Relaxed point defects in SrCa2O3 (P-3m1)

Each is one defect in a periodic cell, named by the atoms that it adds and removes. Nearby atoms may have rearranged, and its site needn't be the most stable one. Unless it was free, the lattice is the bulk crystal's, which may come from another functional.

One interstitial Zn atom (Ca18O27Sr9Zn, charge +1, atomic moments summing to 0.7 μB), loosely relaxed in r2SCAN:
55
Lattice="-10.4221 0 0 -5.2111 -9.0258 0 -5.2111 3.0086 8.5348" pbc="T T T"
Sr -15.62 -9.017 -0.001
Sr -8.705 -9.017 0.001
Sr -6.95 -6.005 0.012
Sr -12.162 -3.026 0
Sr -8.673 -3.019 0.01
Sr -5.224 -3.017 0.011
Zn -12.164 -7.023 1.157
O -6.95 -8.019 1.507
O -8.683 -5.015 1.526
O -5.213 -5.016 1.525
O -10.42 -2.009 1.507
O -6.949 -2.011 1.525
O -3.48 -2.009 1.507
O -13.856 -8.006 1.592
O -10.47 -7.998 1.61
O -12.156 -5.063 1.59
Ca -15.631 -7.005 2.889
Ca -8.687 -7.004 2.893
Ca -13.91 -4.024 2.89
Ca -10.41 -4.02 2.892
Ca -6.95 -4.012 2.9
Ca -12.161 -1.004 2.852
Ca -8.673 -1.012 2.892
Ca -5.228 -1.012 2.893
Ca -12.151 -7.026 3.527
O -6.948 -6.035 4.245
O -12.162 -3.006 4.241
O -8.701 -3.001 4.243
O -5.198 -3.003 4.244
O -10.428 -0.002 4.241
O -3.473 -0.003 4.242
O -13.937 -5.995 4.322
O -10.379 -5.991 4.327
O -6.951 -0.053 4.326
Ca -15.644 -5.011 5.597
Ca -8.677 -5.011 5.597
Ca -13.871 -1.991 5.562
Ca -10.454 -1.989 5.561
Ca -6.949 -2.017 5.597
Ca -12.161 0.97 5.561
Ca -12.163 -4.94 5.703
Ca -8.752 0.967 5.702
Ca -5.147 0.964 5.705
O -17.376 -4.009 6.863
O -13.868 -4.018 6.97
O -10.46 -4.018 6.968
O -15.625 -0.971 6.967
O -12.162 -1.003 6.98
O -8.7 -0.969 6.967
O -13.921 1.98 6.967
O -10.403 1.982 6.969
O -6.953 2.006 6.997
Sr -15.485 -2.917 8.337
Sr -8.837 -2.922 8.327
Sr -12.165 2.829 8.336

One interstitial C atom (CCa18O27Sr9, charge +2), relaxed in r2SCAN:
55
Lattice="-10.4221 0 0 -5.2111 -9.0258 0 -5.2111 3.0086 8.5348" pbc="T T T"
Sr -8.691 -8.991 0.011
Sr -10.43 -6.01 0.032
O -5.208 -4.956 1.501
O -10.392 -2.093 1.505
O -6.887 -2.058 1.477
O -3.428 -1.968 1.517
O -10.478 -8.016 1.562
O -6.933 -7.955 1.552
O -12.201 -5.071 1.567
O -8.666 -5.006 1.578
O -14.119 -8.307 1.942
Ca -8.564 -1.521 2.805
Ca -12.174 -1.017 2.821
Ca -8.751 -7.019 2.913
Ca -15.922 -6.656 2.872
Ca -10.466 -4.088 2.908
Ca -13.877 -3.956 2.916
Ca -6.928 -4.014 2.916
Ca -5.179 -0.999 2.904
Ca -12.143 -6.984 3.035
C -9.05 0.785 3.275
O -10.065 0.063 3.775
O -10.443 -6.034 4.313
O -7.007 -5.987 4.324
O -8.689 -3.108 4.323
O -5.227 -2.994 4.257
O -12.092 -2.933 4.26
O -6.849 -0.094 4.3
O -13.819 0.021 4.265
O -13.898 -5.764 4.36
Ca -13.879 -1.996 5.605
Ca -5.197 0.978 5.648
Ca -8.576 1.098 5.649
Ca -12.169 -4.959 5.665
Ca -8.7 -5.025 5.68
Ca -15.614 -4.943 5.684
Ca -10.391 -2.099 5.678
Ca -6.908 -2.014 5.662
Ca -12.245 1.08 5.699
O -12.094 -0.967 6.904
O -13.894 -3.966 7.038
O -15.614 -1.014 6.998
O -8.687 -1.008 6.962
O -10.43 2.015 6.969
O -6.937 2.015 7.021
O -17.4 -4.025 7.087
O -10.405 -4.007 7.065
O -13.891 2.007 7.058
Sr -12.187 -2.962 8.495
Sr -8.681 -2.942 8.503
Sr -13.88 -0.07 8.471
Sr -17.359 -0.026 8.531
Sr -10.382 0.022 8.494
Sr -12.113 2.983 8.528
Sr -5.271 2.963 8.527

One interstitial C atom (CCa18O27Sr9, charge +4), relaxed in r2SCAN:
55
Lattice="-10.4221 0 0 -5.2111 -9.0258 0 -5.2111 3.0086 8.5348" pbc="T T T"
Sr -10.422 -6.021 0.041
O -5.212 -5.001 1.517
O -6.936 -2.016 1.517
O -3.488 -2.016 1.517
O -10.423 -8.03 1.561
O -12.162 -5.016 1.561
O -8.683 -5.015 1.561
O -14.461 -8.353 1.697
O -6.383 -8.35 1.696
O -10.42 -1.353 1.697
C -10.423 -0.001 2.165
Ca -13.91 -4.006 2.892
Ca -6.936 -4.007 2.893
Ca -5.211 -1.02 2.893
Ca -12.091 -6.983 2.981
Ca -8.754 -6.983 2.98
Ca -15.634 -6.68 3.021
Ca -10.423 -4.095 2.981
Ca -12.455 -1.176 3.02
Ca -8.389 -1.177 3.024
O -10.422 -0.001 3.609
O -13.875 -6.01 4.27
O -10.422 -6.02 4.289
O -6.97 -6.01 4.271
O -15.634 -3.011 4.293
O -12.157 -3.034 4.27
O -8.69 -3.035 4.27
O -6.93 0.012 4.269
O -3.494 0.011 4.27
Ca -12.226 -4.979 5.602
Ca -8.62 -4.979 5.603
Ca -10.423 -2.082 5.639
Ca -5.212 0.924 5.603
Ca -12.224 1.038 5.637
Ca -8.623 1.037 5.639
Ca -15.634 -4.97 5.7
Ca -13.937 -2.032 5.7
Ca -6.907 -2.033 5.701
O -10.423 -3.945 6.958
O -12.156 -1.002 6.966
O -8.692 -1.003 6.965
O -13.838 1.969 6.959
O -10.424 1.997 6.966
O -7.009 1.968 6.958
O -17.396 -4.029 7.057
O -13.871 -4.03 7.057
O -15.635 -0.976 7.057
Sr -10.426 -6.018 8.065
Sr -12.145 -2.972 8.507
Sr -8.7 -2.974 8.509
Sr -13.856 -0.009 8.509
Sr -10.423 -0.003 8.504
Sr -6.99 -0.01 8.508
Sr -12.135 2.974 8.509
Sr -8.713 2.973 8.507

One interstitial C atom (CCa18O27Sr9, atomic moments summing to 1.2 μB), loosely relaxed in r2SCAN:
55
Lattice="-10.4221 0 0 -5.2111 -9.0258 0 -5.2111 3.0086 8.5348" pbc="T T T"
Sr -10.401 -6.005 0.006
C -13.651 -7.883 1.22
O -10.346 -8.012 1.515
O -6.932 -7.978 1.53
O -12.111 -4.955 1.515
O -8.656 -4.998 1.54
O -5.193 -4.975 1.51
O -10.375 -2.013 1.53
O -6.905 -2.01 1.51
O -3.43 -1.98 1.489
O -9.065 0.787 2.292
Ca -12.082 -6.976 2.929
Ca -8.68 -7.01 2.887
Ca -13.85 -3.98 2.861
Ca -10.41 -4.011 2.887
Ca -6.917 -3.992 2.882
Ca -12.096 -0.967 2.894
Ca -5.161 -0.979 2.861
Ca -15.789 -6.836 2.967
Ca -8.605 -1.226 2.97
O -10.403 -6.006 4.25
O -13.87 -5.94 4.236
O -12.136 -2.994 4.25
O -5.173 -2.986 4.237
O -13.871 0.014 4.249
O -6.87 -0.016 4.236
O -6.976 -5.963 4.299
O -8.651 -3.059 4.298
O -10.506 -0.049 4.372
Ca -8.675 1.009 5.523
Ca -15.568 -4.959 5.609
Ca -12.139 -4.987 5.618
Ca -8.671 -5.006 5.645
Ca -13.864 -1.987 5.609
Ca -10.433 -1.989 5.616
Ca -6.867 -1.977 5.61
Ca -12.15 0.986 5.616
Ca -5.177 1.008 5.618
O -17.307 -3.975 6.949
O -8.633 -0.911 6.913
O -10.316 2.006 6.911
O -13.871 -3.984 6.985
O -10.415 -3.984 6.989
O -15.597 -0.994 6.985
O -12.139 -0.991 7.01
O -13.87 1.996 6.989
O -6.896 2.035 6.964
Sr -17.193 -6.061 8.356
Sr -8.633 -2.836 8.355
Sr -13.835 -5.997 8.503
Sr -10.419 -6.015 8.499
Sr -12.136 -2.987 8.52
Sr -13.865 0.009 8.52
Sr -10.377 0.026 8.498
Sr -6.9 0.042 8.503

One interstitial C atom (CCa18O27Sr9, charge -2), loosely relaxed in r2SCAN:
55
Lattice="-10.4221 0 0 -5.2111 -9.0258 0 -5.2111 3.0086 8.5348" pbc="T T T"
Sr -12.207 -8.992 0.031
Sr -13.887 -6.069 0.032
Sr -6.915 -6.015 0.006
Sr -8.67 -2.979 0.006
Sr -10.451 -6.032 0.067
O -14.381 -8.302 1.083
O -6.981 -8.028 1.489
O -8.629 -4.983 1.548
O -5.203 -4.974 1.52
O -10.443 -2.033 1.489
O -6.91 -2.024 1.52
O -3.46 -1.999 1.502
O -10.205 -7.997 1.571
O -12.032 -4.845 1.573
C -13.423 -7.752 1.882
Ca -15.548 -7.027 2.837
Ca -8.649 -0.928 2.834
Ca -8.58 -7.002 2.895
Ca -13.852 -4.033 2.876
Ca -6.901 -3.985 2.902
Ca -10.356 -3.934 2.896
Ca -12.133 -0.987 2.854
Ca -5.21 -0.954 2.876
Ca -11.917 -6.884 3.022
O -10.436 -0.01 4.23
O -17.307 -5.989 4.274
O -10.273 -5.931 4.341
O -15.597 -2.989 4.261
O -12.136 -2.968 4.263
O -8.628 -2.965 4.271
O -13.849 0.001 4.261
O -13.873 -5.862 4.384
O -6.801 -0.058 4.381
Ca -8.655 1.024 5.5
Ca -15.608 -4.992 5.638
Ca -12.158 -4.951 5.61
Ca -8.637 -4.983 5.647
Ca -13.877 -1.993 5.629
Ca -10.39 -1.985 5.622
Ca -6.916 -1.995 5.639
Ca -12.124 1.024 5.622
Ca -5.157 0.972 5.609
O -7.045 1.951 6.841
O -10.448 -3.983 6.939
O -13.888 1.971 6.934
O -17.332 -3.99 7
O -13.873 -3.966 7.027
O -15.583 -1.005 7.027
O -12.138 -0.989 6.992
O -8.684 -1.004 6.976
O -10.42 2.006 6.978
Sr -5.419 2.889 8.291
Sr -13.924 -6.018 8.498
Sr -10.396 0.014 8.504
Sr -6.963 -0.026 8.499

One interstitial C atom (CCa18O27Sr9, charge -1, atomic moments summing to 0.5 μB), loosely relaxed in r2SCAN:
55
Lattice="-10.4221 0 0 -5.2111 -9.0258 0 -5.2111 3.0086 8.5348" pbc="T T T"
Sr -15.59 -9.007 0.032
Sr -10.453 -6.023 0.026
Sr -6.855 -6.036 0.007
Sr -8.657 -3.027 0.02
C -13.844 -7.489 1.15
O -10.363 -8.038 1.538
O -6.942 -8.034 1.539
O -8.645 -5.041 1.531
O -5.221 -4.881 1.509
O -12.069 -4.847 1.515
O -3.445 -1.969 1.499
O -10.386 -2.054 1.566
O -6.922 -2.037 1.553
O -8.699 0.516 1.989
Ca -13.859 -4.006 2.844
Ca -15.624 -7.002 2.869
Ca -12.126 -7.022 2.867
Ca -8.661 -7.019 2.897
Ca -10.41 -4.039 2.895
Ca -6.897 -4.042 2.895
Ca -12.126 -0.996 2.896
Ca -5.179 -0.992 2.889
Ca -8.654 -1.269 3.052
O -17.332 -6.031 4.247
O -13.871 -5.99 4.21
O -10.396 -6.028 4.25
O -8.645 -3.107 4.34
O -15.59 -2.986 4.253
O -12.149 -2.984 4.253
O -13.866 0.008 4.27
O -10.458 -0.009 4.3
O -6.855 -0.028 4.304
Ca -15.598 -4.987 5.61
Ca -12.132 -4.992 5.615
Ca -13.866 -2.005 5.633
Ca -10.445 -1.977 5.619
Ca -6.861 -1.983 5.618
Ca -12.135 1.013 5.628
Ca -8.654 1.046 5.554
Ca -5.182 1.017 5.624
Ca -8.667 -5.019 5.66
O -17.303 -3.978 6.908
O -10.441 -3.961 6.88
O -8.665 -0.811 6.862
O -13.873 -3.982 6.998
O -15.6 -0.998 7.008
O -12.133 -0.997 7.011
O -13.87 1.987 7.019
O -10.408 2.071 6.972
O -6.915 2.071 6.959
Sr -8.639 -2.73 8.289
Sr -17.346 -5.989 8.531
Sr -13.864 -5.987 8.505
Sr -10.406 0.075 8.511
Sr -6.898 0.078 8.512

One interstitial C atom (CCa18O27Sr9, charge +1, atomic moments summing to 0.6 μB), loosely relaxed in r2SCAN:
55
Lattice="-10.4221 0 0 -5.2111 -9.0258 0 -5.2111 3.0086 8.5348" pbc="T T T"
Sr -10.411 -6.011 0.008
C -13.554 -7.825 1.149
O -10.38 -8.019 1.521
O -6.903 -7.992 1.54
O -12.134 -4.98 1.523
O -8.66 -5 1.545
O -5.173 -5.037 1.516
O -10.372 -1.982 1.541
O -6.948 -1.963 1.515
O -3.448 -1.991 1.488
O -14.141 -8.164 2.158
Ca -8.682 -7.011 2.888
Ca -13.862 -3.996 2.865
Ca -10.412 -4.013 2.889
Ca -6.927 -3.998 2.887
Ca -12.131 -0.985 2.882
Ca -5.182 -0.981 2.865
Ca -15.806 -6.89 3.026
Ca -12.021 -6.94 2.975
Ca -8.659 -1.217 3.026
O -13.869 -5.974 4.234
O -5.186 -2.993 4.238
O -6.9 0.002 4.232
O -10.39 -5.999 4.27
O -6.975 -5.974 4.294
O -8.66 -3.054 4.294
O -12.135 -2.995 4.255
O -13.872 0.014 4.255
O -10.455 -0.02 4.297
Ca -15.568 -4.955 5.605
Ca -12.148 -4.975 5.627
Ca -8.667 -5.004 5.644
Ca -13.874 -1.992 5.615
Ca -10.453 -1.984 5.616
Ca -6.864 -1.979 5.605
Ca -12.155 0.967 5.616
Ca -8.651 1.024 5.557
Ca -5.171 0.994 5.628
O -8.644 -0.909 6.921
O -10.322 1.994 6.921
O -17.318 -3.981 6.955
O -13.878 -3.995 6.987
O -10.407 -3.98 7.004
O -15.609 -0.995 6.986
O -12.132 -0.987 7.002
O -13.862 2.002 7.003
O -6.898 2.034 6.975
Sr -8.649 -2.785 8.305
Sr -11.947 2.928 8.307
Sr -13.835 -5.995 8.521
Sr -10.444 -6.03 8.458
Sr -12.147 -2.991 8.53
Sr -17.32 0.041 8.521
Sr -13.875 0.002 8.531
Sr -10.393 0.016 8.524

One interstitial C atom (CCa18O27Sr9, charge +3, atomic moments summing to 0.7 μB), loosely relaxed in r2SCAN:
55
Lattice="-10.4221 0 0 -5.2111 -9.0258 0 -5.2111 3.0086 8.5348" pbc="T T T"
Sr -8.686 -8.953 0.05
Sr -10.451 -0.008 0.035
Sr -6.919 -0.009 0.037
O -12.192 -5.023 1.538
O -5.178 -5.021 1.539
O -10.474 -2.086 1.464
O -6.898 -2.083 1.464
O -3.475 -1.954 1.538
O -10.469 -7.986 1.581
O -6.899 -7.989 1.582
O -8.685 -4.984 1.555
O -13.896 -8.296 2.034
Ca -8.688 -1.642 2.691
Ca -12.193 -1.024 2.836
Ca -5.181 -1.022 2.837
Ca -8.685 -7.009 2.912
Ca -15.725 -6.822 2.931
Ca -12.068 -6.82 2.934
Ca -10.469 -4.084 2.907
Ca -6.902 -4.084 2.908
Ca -13.896 -3.959 2.917
C -8.682 0.56 3.418
O -7.507 0.048 3.955
O -9.858 0.051 3.96
O -17.361 -6.032 4.311
O -10.431 -6.032 4.311
O -13.895 -5.873 4.337
O -8.686 -3.136 4.31
O -12.109 -2.942 4.253
O -5.26 -2.944 4.251
O -3.474 0.035 4.267
Ca -13.897 -1.98 5.595
Ca -8.685 -5.022 5.672
Ca -15.631 -4.94 5.677
Ca -12.163 -4.939 5.677
Ca -10.386 -2.074 5.662
Ca -6.984 -2.076 5.662
Ca -12.235 1.082 5.708
Ca -5.134 1.082 5.708
Ca -8.683 1.192 5.821
O -15.688 -0.967 6.903
O -12.106 -0.97 6.904
O -13.896 -3.962 7.024
O -8.684 -0.995 6.961
O -10.451 2.041 7.026
O -6.918 2.042 7.027
O -17.398 -4.002 7.058
O -10.394 -4.003 7.058
O -13.896 2.013 7.054
Sr -13.896 -0.091 8.424
Sr -15.628 -2.978 8.525
Sr -12.163 -2.979 8.526
Sr -8.686 -2.939 8.501
Sr -10.408 -0.009 8.519
Sr -6.964 -0.009 8.519

One interstitial Ni atom (Ca18NiO27Sr9, charge +2, atomic moments summing to 1.9 μB), loosely relaxed in r2SCAN:
55
Lattice="-10.4221 0 0 -5.2111 -9.0258 0 -5.2111 3.0086 8.5348" pbc="T T T"
Sr -13.893 -6.017 0.025
Sr -6.929 -6.005 0.022
Sr -12.156 -3.006 0.026
Sr -8.658 -3.006 0.019
Sr -6.933 -0.014 0.017
Sr -3.469 -0.012 0.022
Sr -10.421 -6.019 0.063
O -6.916 -2.019 1.548
O -14.047 -8.142 1.573
O -10.428 -8.03 1.569
O -6.916 -8.028 1.594
O -12.161 -5.012 1.576
O -8.68 -5 1.565
O -5.196 -4.988 1.564
O -3.485 -2.024 1.564
O -10.389 -1.838 1.578
Ni -10.576 0.069 2.075
Ca -12.131 -7.014 2.943
Ca -8.693 -7.007 2.931
Ca -13.901 -4.009 2.921
Ca -10.407 -4.03 2.939
Ca -6.935 -3.987 2.912
Ca -5.225 -1.021 2.913
Ca -8.487 -1.113 2.989
Ca -15.598 -6.692 3.076
Ca -12.438 -1.203 3.094
O -10.437 0.005 4.071
O -17.364 -5.974 4.298
O -13.866 -5.984 4.311
O -10.413 -6.019 4.284
O -12.17 -3.052 4.314
O -15.625 -3.011 4.314
O -8.665 -3.02 4.29
O -13.93 -0.019 4.299
O -6.926 -0.006 4.289
Ca -12.191 -4.994 5.618
Ca -8.619 -4.981 5.591
Ca -5.205 0.934 5.593
Ca -12.147 0.999 5.629
Ca -15.628 -4.971 5.735
Ca -13.934 -2.029 5.734
Ca -10.408 -2.017 5.651
Ca -6.925 -2.015 5.707
Ca -8.661 1.005 5.651
O -13.819 1.964 6.926
O -10.41 -3.96 6.968
O -12.146 -1.006 6.999
O -8.677 -1.004 7.009
O -10.408 2.001 7.002
O -6.98 1.975 6.974
O -17.377 -4.016 7.054
O -13.881 -4.013 7.063
O -15.627 -0.992 7.057
Sr -10.351 -6.047 8.061
Sr -10.411 -0.003 8.525

One interstitial Ni atom (Ca18NiO27Sr9, charge +4, atomic moments summing to 1.9 μB), relaxed in r2SCAN:
55
Lattice="-10.4221 0 0 -5.2111 -9.0258 0 -5.2111 3.0086 8.5348" pbc="T T T"
Sr -6.922 -6.009 0.006
Sr -3.482 -5.995 0.007
Sr -8.665 -2.995 0.004
Sr -1.757 -3.006 0.006
Sr -6.939 -0.02 0.008
Sr -3.471 -0.024 0.007
Sr -10.423 -6.013 0.064
O -14.109 -8.139 1.597
O -6.753 -8.133 1.6
O -10.417 -8.026 1.575
O -12.16 -5.012 1.579
O -8.676 -5.012 1.577
O -5.212 -4.981 1.553
O -6.926 -2.02 1.551
O -3.502 -2.023 1.551
O -10.425 -1.767 1.599
Ni -10.436 0.005 2.138
Ca -13.894 -4.012 2.905
Ca -6.939 -4.004 2.907
Ca -5.212 -1.006 2.905
Ca -12.123 -6.997 2.963
Ca -8.71 -7.008 2.962
Ca -10.426 -4.047 2.961
Ca -15.621 -6.657 3.062
Ca -12.472 -1.193 3.063
Ca -8.378 -1.175 3.06
O -10.428 0.001 4.026
O -13.88 -5.985 4.297
O -10.41 -6.016 4.29
O -6.952 -5.978 4.293
O -15.632 -3.008 4.312
O -12.179 -3.035 4.299
O -8.659 -3.034 4.289
O -6.913 -0.005 4.291
O -3.506 -0.012 4.297
Ca -12.212 -4.984 5.603
Ca -8.627 -4.979 5.598
Ca -10.413 -2.033 5.646
Ca -5.213 0.94 5.598
Ca -12.175 1.018 5.642
Ca -8.653 1.018 5.648
Ca -15.623 -4.982 5.736
Ca -13.922 -2.026 5.736
Ca -6.922 -2.014 5.734
O -10.413 -3.948 6.956
O -12.157 -1.001 6.988
O -8.689 -1 6.991
O -13.833 1.976 6.952
O -10.422 2.005 6.992
O -6.995 1.974 6.958
O -17.368 -4.013 7.062
O -13.879 -4.014 7.064
O -15.626 -0.995 7.059
Sr -10.413 -6.017 8.044
Sr -10.416 0.001 8.527

One interstitial Ni atom (Ca18NiO27Sr9), loosely relaxed in r2SCAN:
55
Lattice="-10.4221 0 0 -5.2111 -9.0258 0 -5.2111 3.0086 8.5348" pbc="T T T"
Sr -6.95 -6.004 0.007
Sr -8.67 -3.019 0.006
Sr -5.226 -3.017 0.008
O -13.934 -8.045 1.444
O -10.385 -8.049 1.443
O -12.162 -4.961 1.433
O -6.949 -8.029 1.505
Ni -12.155 -7.002 1.488
O -8.682 -5.012 1.525
O -5.22 -5.012 1.524
O -10.424 -2.005 1.503
O -6.951 -2.014 1.525
O -3.473 -2.004 1.508
Ca -15.616 -7.011 2.863
Ca -8.706 -7.012 2.863
Ca -13.897 -4.035 2.862
Ca -10.427 -4.034 2.864
Ca -6.95 -4.014 2.891
Ca -12.158 -1.004 2.862
Ca -8.671 -0.996 2.867
Ca -5.231 -0.996 2.865
Ca -12.163 -7.028 3.611
O -6.951 -6.029 4.236
O -12.163 -3.014 4.235
O -8.696 -3.007 4.235
O -5.204 -3.007 4.236
O -10.42 0.002 4.237
O -3.48 0.001 4.236
O -13.983 -5.97 4.327
O -10.341 -5.971 4.328
O -6.95 -0.103 4.327
Ca -15.649 -5.009 5.607
Ca -8.674 -5.008 5.609
Ca -13.893 -2.003 5.584
Ca -10.431 -2.003 5.58
Ca -6.951 -2.023 5.608
Ca -12.162 0.995 5.584
Ca -12.162 -4.928 5.695
Ca -8.765 0.958 5.698
Ca -5.132 0.956 5.697
O -17.372 -4.012 6.897
O -6.952 2.008 6.912
O -13.87 -4 6.973
O -10.454 -3.999 6.972
O -15.61 -0.986 6.974
O -12.159 -1.006 6.968
O -8.714 -0.985 6.972
O -13.9 1.973 6.976
O -10.423 1.973 6.975
Sr -15.586 -2.982 8.435
Sr -8.735 -2.982 8.437
Sr -12.16 2.959 8.442
Sr -13.894 -6.022 8.507
Sr -10.424 -6.018 8.508
Sr -6.951 0.007 8.506

One interstitial Ni atom (Ca18NiO27Sr9, charge +1, atomic moments summing to 1 μB), loosely relaxed in r2SCAN:
55
Lattice="-10.4221 0 0 -5.2111 -9.0258 0 -5.2111 3.0086 8.5348" pbc="T T T"
Sr -13.903 -6.033 0.043
Sr -6.928 -6.022 0.046
Sr -8.659 -2.998 0.038
Sr -5.198 -3.009 0.015
Sr -6.939 -0.023 0.034
Sr -10.413 -6.015 0.058
Sr -12.141 -2.981 0.052
Sr -3.447 -0.008 0.052
O -14.008 -8.131 1.552
O -10.437 -8.017 1.58
O -12.154 -5.022 1.581
O -8.691 -5.001 1.583
O -5.196 -5.009 1.577
O -6.92 -2.016 1.568
O -3.47 -2.016 1.584
O -10.384 -1.91 1.597
Ni -10.645 0.073 1.625
O -7.008 -7.976 1.664
Ca -13.912 -4.006 2.92
Ca -10.415 -4.003 2.941
Ca -6.918 -3.988 2.912
Ca -5.218 -1.029 2.914
Ca -12.147 -7.021 2.95
Ca -8.708 -7.004 2.953
Ca -8.613 -1.043 2.984
Ca -15.616 -6.863 3.064
Ca -12.305 -1.11 3.09
O -17.355 -5.976 4.302
O -13.883 -5.994 4.298
O -10.417 -6.014 4.337
O -15.625 -3.008 4.326
O -12.18 -3.033 4.309
O -8.655 -3.017 4.287
O -13.924 -0.03 4.308
O -10.41 0.001 4.332
O -6.927 -0.012 4.286
Ca -12.225 -4.974 5.587
Ca -8.584 -4.955 5.568
Ca -5.207 0.9 5.572
Ca -15.628 -4.993 5.716
Ca -13.915 -2.02 5.729
Ca -10.401 -1.981 5.668
Ca -6.94 -2.008 5.7
Ca -12.112 0.982 5.658
Ca -8.689 0.984 5.669
O -13.746 1.919 6.926
O -10.415 -3.902 6.951
O -12.152 -1.021 7.048
O -10.393 2.019 7.049
O -7.015 1.96 6.957
O -17.374 -4.019 7.051
O -13.881 -4.02 7.053
O -15.63 -0.989 7.051
O -8.657 -1.01 7.061
Sr -10.327 -6.037 7.823

One interstitial Ni atom (Ca18NiO27Sr9, charge +3, atomic moments summing to 2.8 μB), relaxed in r2SCAN:
55
Lattice="-10.4221 0 0 -5.2111 -9.0258 0 -5.2111 3.0086 8.5348" pbc="T T T"
Sr -6.936 -5.997 0.007
Sr -3.478 -5.996 0.009
Sr -8.66 -3.01 0.008
Sr -1.755 -3.01 0.008
Sr -6.93 -0.016 0.009
Sr -3.483 -0.016 0.008
Sr -10.42 -6.017 0.066
O -14.104 -8.139 1.589
O -6.752 -8.133 1.594
O -10.419 -8.028 1.573
O -12.16 -5.011 1.575
O -8.677 -5.01 1.572
O -5.208 -4.986 1.551
O -6.925 -2.017 1.552
O -3.494 -2.019 1.552
O -10.424 -1.766 1.59
Ni -10.432 0.007 2.127
Ca -13.904 -4.005 2.911
Ca -6.935 -4.004 2.911
Ca -5.209 -1.015 2.91
Ca -12.121 -7.001 2.954
Ca -8.711 -7.002 2.951
Ca -10.417 -4.05 2.954
Ca -15.624 -6.652 3.067
Ca -12.471 -1.191 3.068
Ca -8.375 -1.179 3.064
O -10.423 0.003 4.021
O -13.876 -5.988 4.299
O -10.417 -6.018 4.278
O -6.957 -5.989 4.295
O -15.631 -3.008 4.31
O -12.172 -3.036 4.298
O -8.666 -3.033 4.294
O -6.915 0 4.294
O -3.501 -0.002 4.295
Ca -12.212 -4.981 5.605
Ca -8.623 -4.982 5.601
Ca -5.205 0.937 5.603
Ca -12.173 1.014 5.65
Ca -15.63 -4.963 5.734
Ca -13.937 -2.03 5.733
Ca -10.419 -2.028 5.651
Ca -6.903 -2.029 5.733
Ca -8.661 1.015 5.651
O -10.418 -3.943 6.96
O -12.156 -1.003 7.001
O -8.683 -1.001 7
O -13.833 1.973 6.956
O -10.417 2.007 7
O -7.003 1.973 6.96
O -17.383 -4.02 7.062
O -13.878 -4.019 7.062
O -15.63 -0.985 7.062
Sr -10.415 -6.019 8.03
Sr -10.419 0.002 8.519

One interstitial P atom (Ca18O27PSr9, charge -3), loosely relaxed in r2SCAN:
55
Lattice="-10.4221 0 0 -5.2111 -9.0258 0 -5.2111 3.0086 8.5348" pbc="T T T"
Sr -10.422 -0.007 0.151
O -13.757 -7.933 1.377
O -7.089 -7.945 1.38
O -5.215 -4.978 1.401
O -10.41 -2.175 1.388
O -6.909 -2.027 1.388
O -3.508 -2.027 1.398
O -10.424 -7.996 1.485
O -12.134 -5.031 1.485
O -8.708 -5.033 1.486
Ca -15.619 -6.821 2.749
Ca -12.336 -1.109 2.744
Ca -8.506 -1.119 2.746
Ca -13.876 -4.022 2.817
Ca -10.42 -4.002 2.848
Ca -6.967 -4.024 2.813
Ca -5.211 -0.984 2.812
Ca -12.178 -7.036 2.85
Ca -8.666 -7.034 2.851
P -10.419 0.006 3.839
O -5.214 -3.012 4.103
O -10.425 -6.022 4.232
O -13.857 -5.921 4.168
O -6.988 -5.92 4.167
O -12.219 -3.091 4.172
O -8.626 -3.088 4.169
O -6.848 -0.022 4.169
O -3.577 -0.017 4.167
Ca -15.635 -4.982 5.542
Ca -13.937 -2.029 5.538
Ca -6.921 -2.024 5.544
Ca -12.161 -5.023 5.585
Ca -8.69 -5.017 5.579
Ca -10.445 -2.025 5.647
Ca -12.169 1.01 5.649
Ca -5.213 1.003 5.583
Ca -8.681 0.999 5.655
O -10.442 -0.009 6.336
O -17.365 -4.007 6.897
O -13.911 -4.009 6.895
O -15.634 -1.016 6.895
O -10.422 -4.066 6.978
O -12.527 -1.224 7.023
O -8.324 -1.19 7.032
O -13.947 2.035 6.98
O -6.906 2.029 6.978
O -10.423 2.414 7.03
Sr -17.372 -5.993 8.448
Sr -13.895 -5.993 8.447
Sr -12.182 -3.026 8.447
Sr -8.662 -3.016 8.438
Sr -13.914 -0.017 8.442
Sr -15.633 -3.008 8.456
Sr -10.409 -0.008 8.492
Sr -6.912 -0.011 8.45

One interstitial P atom (Ca18O27PSr9, charge -1), loosely relaxed in r2SCAN:
55
Lattice="-10.4221 0 0 -5.2111 -9.0258 0 -5.2111 3.0086 8.5348" pbc="T T T"
Sr -12.135 -8.972 0.009
Sr -8.709 -8.977 0.003
Sr -13.855 -5.997 0.008
Sr -10.424 -5.961 0.048
Sr -6.983 -5.996 0.009
Sr -12.156 -3.01 0.005
Sr -10.415 0.02 0.072
O -10.399 -2.073 1.267
O -13.826 -7.958 1.493
O -7.016 -7.961 1.492
O -5.209 -4.951 1.459
O -6.885 -1.998 1.491
O -3.532 -1.992 1.492
O -10.417 -7.981 1.561
O -12.16 -4.979 1.569
O -8.681 -4.98 1.566
Ca -15.637 -6.818 2.79
Ca -12.371 -0.974 2.818
Ca -8.493 -1.002 2.814
Ca -12.148 -6.963 2.928
Ca -8.7 -6.949 2.927
Ca -13.909 -3.989 2.902
Ca -6.931 -3.99 2.904
Ca -5.217 -0.974 2.908
Ca -10.429 -3.797 2.968
O -10.446 -1.504 3.724
O -13.903 -5.98 4.282
O -10.419 -5.979 4.31
O -6.944 -5.972 4.284
O -12.359 -3.154 4.336
O -8.491 -3.132 4.324
O -5.209 -2.984 4.253
O -6.86 0.034 4.289
O -3.55 0.036 4.283
P -10.41 0.066 4.291
Ca -15.63 -4.993 5.64
Ca -13.913 -2.011 5.643
Ca -6.93 -2.007 5.641
Ca -12.166 -4.997 5.656
Ca -8.674 -4.985 5.655
Ca -5.205 1.028 5.665
Ca -12.328 1.1 5.737
Ca -8.51 1.101 5.746
Ca -10.416 -2.107 5.818
O -17.337 -3.99 7.034
O -13.925 -3.988 7.039
O -15.632 -0.998 6.997
O -12.201 -1.027 7.03
O -8.627 -1.021 7.043
O -10.423 2.082 7.02
O -10.421 -4.032 7.062
O -13.918 2.062 7.055
O -6.913 2.055 7.06
Sr -13.881 -0.008 8.525
Sr -10.417 0.034 8.456
